Relaxed structures from a DFT study of these cases:
- Ni in place of one Co atom 0.2 Å below the Al/Co-terminated CoAl(110) surface
- Ni in place of one Co atom 2.1 Å below the Al/Co-terminated CoAl(110) surface
- Ni in place of one Co atom 4.1 Å below the Al/Co-terminated CoAl(110) surface

They can include metastable forms, forms that only their symmetry keeps from distorting, and reference structures, such as a clean host or a free molecule. Many lattices were held, and may come from another functional. Learned potentials proposed many of the starting structures, and made any amorphous part.

A slab (36 Al, 35 Co and 1 Ni atoms), relaxed in rev-vdW-DF2 with the first 24 atoms held:
72
Lattice="8.509 0 0 -2.8363 8.0223 0 0 0 23.5" pbc="T T F"
Al 0 0 5.5
Co 6.145 0.669 5.5
Al 3.782 1.337 5.5
Co 1.418 2.006 5.5
Al -0.945 2.674 5.5
Co 5.2 3.343 5.5
Al 2.836 4.011 5.5
Co 0.473 4.68 5.5
Al -1.891 5.348 5.5
Co 4.255 6.017 5.5
Al 1.891 6.685 5.5
Co -0.473 7.354 5.5
Co 4.255 0 7.506
Al 1.891 0.669 7.506
Co -0.473 1.337 7.506
Al 5.673 2.006 7.506
Co 3.309 2.674 7.506
Al 0.945 3.343 7.506
Co -1.418 4.011 7.506
Al 4.727 4.68 7.506
Co 2.364 5.348 7.506
Al 0 6.017 7.506
Co -2.364 6.685 7.506
Al 3.782 7.354 7.506
Al 0 0 9.503
Co 6.145 0.669 9.512
Al 3.781 1.337 9.506
Co 1.417 2.005 9.511
Al -0.946 2.675 9.507
Co 5.2 3.343 9.513
Al 2.836 4.011 9.505
Co 0.472 4.68 9.513
Al -1.89 5.348 9.507
Co 4.256 6.017 9.511
Al 1.891 6.685 9.506
Co -0.473 7.354 9.512
Co 4.255 0 11.508
Al 1.891 0.669 11.524
Co -0.473 1.335 11.505
Al 5.672 2.006 11.525
Co 3.307 2.674 11.506
Al 0.946 3.343 11.524
Co -1.418 4.011 11.516
Al 4.727 4.679 11.524
Co 2.365 5.348 11.506
Al 0.001 6.017 11.525
Co -2.364 6.687 11.505
Al 3.782 7.354 11.524
Al 0 0 13.526
Co 6.146 0.67 13.508
Al 3.78 1.337 13.526
Co 1.416 2.007 13.507
Al -0.942 2.667 13.523
Co 5.204 3.344 13.514
Al 2.837 4.012 13.527
Co 0.469 4.679 13.514
Al -1.894 5.356 13.523
Co 4.257 6.016 13.507
Al 1.893 6.686 13.526
Co -0.472 7.352 13.508
Co 4.255 0 15.443
Co -0.473 1.34 15.445
Co 3.32 2.676 15.441
Co 2.353 5.348 15.441
Co -2.363 6.683 15.445
Ni -1.418 4.011 15.46
Al 1.896 0.672 15.65
Al 5.665 1.992 15.657
Al 0.965 3.336 15.655
Al 4.708 4.687 15.655
Al 0.007 6.031 15.657
Al 3.778 7.351 15.65

A slab (36 Al, 35 Co and 1 Ni atoms), relaxed in rev-vdW-DF2 with the first 24 atoms held:
72
Lattice="8.509 0 0 -2.8363 8.0223 0 0 0 23.5" pbc="T T F"
Al 0 0 5.5
Co 6.145 0.669 5.5
Al 3.782 1.337 5.5
Co 1.418 2.006 5.5
Al -0.945 2.674 5.5
Co 5.2 3.343 5.5
Al 2.836 4.011 5.5
Co 0.473 4.68 5.5
Al -1.891 5.348 5.5
Co 4.255 6.017 5.5
Al 1.891 6.685 5.5
Co -0.473 7.354 5.5
Co 4.255 0 7.506
Al 1.891 0.669 7.506
Co -0.473 1.337 7.506
Al 5.673 2.006 7.506
Co 3.309 2.674 7.506
Al 0.945 3.343 7.506
Co -1.418 4.011 7.506
Al 4.727 4.68 7.506
Co 2.364 5.348 7.506
Al 0 6.017 7.506
Co -2.364 6.685 7.506
Al 3.782 7.354 7.506
Al 0.001 0 9.506
Co 6.144 0.671 9.509
Al 3.782 1.337 9.507
Co 1.418 2.005 9.513
Al -0.945 2.674 9.507
Co 5.201 3.34 9.509
Al 2.835 4.011 9.506
Co 0.47 4.679 9.511
Al -1.89 5.349 9.506
Co 4.254 6.017 9.516
Al 1.89 6.685 9.506
Co -0.47 7.354 9.511
Al 1.891 0.669 11.524
Co 8.035 1.335 11.512
Al 5.673 2.005 11.53
Co 3.31 2.676 11.512
Al 0.945 3.342 11.524
Co 7.089 4.012 11.512
Al 4.731 4.669 11.512
Co 2.369 5.349 11.515
Al 0 6.016 11.523
Co 6.14 6.684 11.515
Al 3.778 7.364 11.512
Co 1.42 8.021 11.512
Al 0.009 0.013 13.534
Co 6.15 0.658 13.511
Al 3.782 1.336 13.532
Co 1.418 2.005 13.507
Al -0.946 2.674 13.532
Co 5.195 3.352 13.511
Al 2.827 3.997 13.534
Co 0.479 4.678 13.505
Al -1.873 5.344 13.533
Ni 4.254 6.016 13.52
Al 1.873 6.689 13.533
Co -0.479 7.354 13.505
Co 8.033 1.335 15.448
Co 3.311 2.675 15.448
Co 7.088 4.012 15.446
Co 2.371 5.352 15.442
Co 6.137 6.681 15.442
Co 1.42 8.02 15.446
Al 1.891 0.665 15.652
Al 5.672 2.005 15.66
Al 0.944 3.345 15.651
Al 4.73 4.667 15.701
Al -0.001 6.016 15.653
Al 3.778 7.365 15.702

A slab (36 Al, 35 Co and 1 Ni atoms), relaxed in rev-vdW-DF2 with the first 24 atoms held:
72
Lattice="8.509 0 0 -2.8363 8.0223 0 0 0 23.5" pbc="T T F"
Al 0 0 5.5
Co 6.145 0.669 5.5
Al 3.782 1.337 5.5
Co 1.418 2.006 5.5
Al -0.945 2.674 5.5
Co 5.2 3.343 5.5
Al 2.836 4.011 5.5
Co 0.473 4.68 5.5
Al -1.891 5.348 5.5
Co 4.255 6.017 5.5
Al 1.891 6.685 5.5
Co -0.473 7.354 5.5
Co 4.255 0 7.506
Al 1.891 0.669 7.506
Co -0.473 1.337 7.506
Al 5.673 2.006 7.506
Co 3.309 2.674 7.506
Al 0.945 3.343 7.506
Co -1.418 4.011 7.506
Al 4.727 4.68 7.506
Co 2.364 5.348 7.506
Al 0 6.017 7.506
Co -2.364 6.685 7.506
Al 3.782 7.354 7.506
Al 0 0 9.506
Co 6.141 0.667 9.518
Al 3.778 1.346 9.492
Co 1.419 2.004 9.516
Al -0.945 2.674 9.506
Co 5.198 3.34 9.516
Al 2.836 4.011 9.509
Co 0.474 4.682 9.516
Al -1.891 5.348 9.506
Co 4.253 6.018 9.516
Al 1.894 6.677 9.493
Co -0.468 7.355 9.518
Ni 4.254 0 11.514
Al 1.872 0.674 11.528
Co 8.028 1.337 11.511
Al 5.68 2.02 11.528
Co 3.311 2.666 11.512
Al 0.946 3.342 11.528
Co -1.418 4.011 11.511
Al 4.726 4.679 11.528
Co 2.361 5.356 11.512
Al -0.008 6.002 11.529
Co -2.356 6.684 11.511
Al 3.8 7.348 11.528
Al 8.508 -0.001 13.535
Co 6.14 0.666 13.505
Co 1.419 2.005 13.508
Al -0.946 2.673 13.535
Co 5.197 3.341 13.508
Al 2.835 4.011 13.535
Co 0.474 4.68 13.508
Al 6.617 5.348 13.534
Co 4.252 6.016 13.508
Co -0.469 7.355 13.505
Al 3.776 1.348 13.551
Al 1.895 6.672 13.551
Co 7.089 4.01 15.448
Co 1.416 8.021 15.446
Co -0.472 1.336 15.451
Co 3.304 2.68 15.459
Co 2.364 5.34 15.459
Co 6.141 6.684 15.45
Al 1.889 0.668 15.657
Al 5.67 2.005 15.657
Al 0.941 3.34 15.657
Al 4.727 4.679 15.658
Al -0.002 6.014 15.657
Al 3.78 7.351 15.657
